Cubic InBSF4 from first principles

InBSF4 was modelled from InBSeF4 (F-43m; itself a randomly generated crystal) by replacing Se by S.

How was it computed?
The geometry is from PBE (VASP, 520 eV cutoff) under symmetry constraints. Values from the machine-learned potential SevenNet-l3i5, r2SCAN (our DFT code) and PBEsol (Quantum ESPRESSO) follow a separate relaxation.

Computing times, on virtual CPUs of a shared Intel Xeon (Granite Rapids) server
Method | k-points | One run
PBE (VASP) | 9×9×9 | not given
PBEsol (Quantum ESPRESSO) | 9×9×9 | 2.3 min on 1 CPU
r2SCAN (our DFT code) | 9×9×9 | not given
SevenNet-l3i5 | n/a | under 1 s on 1 CPU
One run is the wall time to compute the 7-atom cell from scratch, at fixed geometry with those k-points, plus any analysis of its bands, orbitals and charges, which differs between methods.

A machine-learned potential finds that this structure, once disturbed, distorts and gains at least 346 meV per atom. The density of states is a broadened average over interpolated bands, and can be 20% or more from the value at the Fermi level itself. The orbitals' densities at the program's own Fermi level add up to more than the PBE density of states. Two such values in three are over 10% too low, and some by half. The formation energy's elemental references include the S8 molecule. A review of the runs doubts the density of states, as the average over energy may be centred away from the program's own Fermi level.

Where are the atoms?
The crystal is cubic (F-43m). Its primitive cell in POSCAR format:
InBSF4
1.0
0 3.611 3.611
3.611 0 3.611
3.611 3.611 0
B F S In
1 4 1 1
Direct
0.25 0.25 0.25
0.5895 0.1368 0.1368
0.1368 0.1368 0.1368
0.1368 0.1368 0.5895
0.1368 0.5895 0.1368
0.5 0.5 0.5
0.75 0.75 0.75

What does the calculation predict?
Method | Formation energy (eV/atom) | Volume per atom (Å³) | Density of states at E_F (states/eV per atom) | Highest phonon at Γ (cm⁻¹)
PBE | −1.818 | 13.45 | 0.10 | n/a
SevenNet-l3i5 | −1.880 | 13.75 | n/a | 991
r2SCAN | −2.045 | 12.51 | 0.05 | 1041
PBEsol | n/a | 12.47 | 0.07 | n/a

It has no band gap in PBE, and the states at the Fermi level are mainly S p and F p.

What is known of its stability?
At 0 K, r2SCAN finds it unstable, with imaginary vibration at the zone centre (down to 87i cm⁻¹).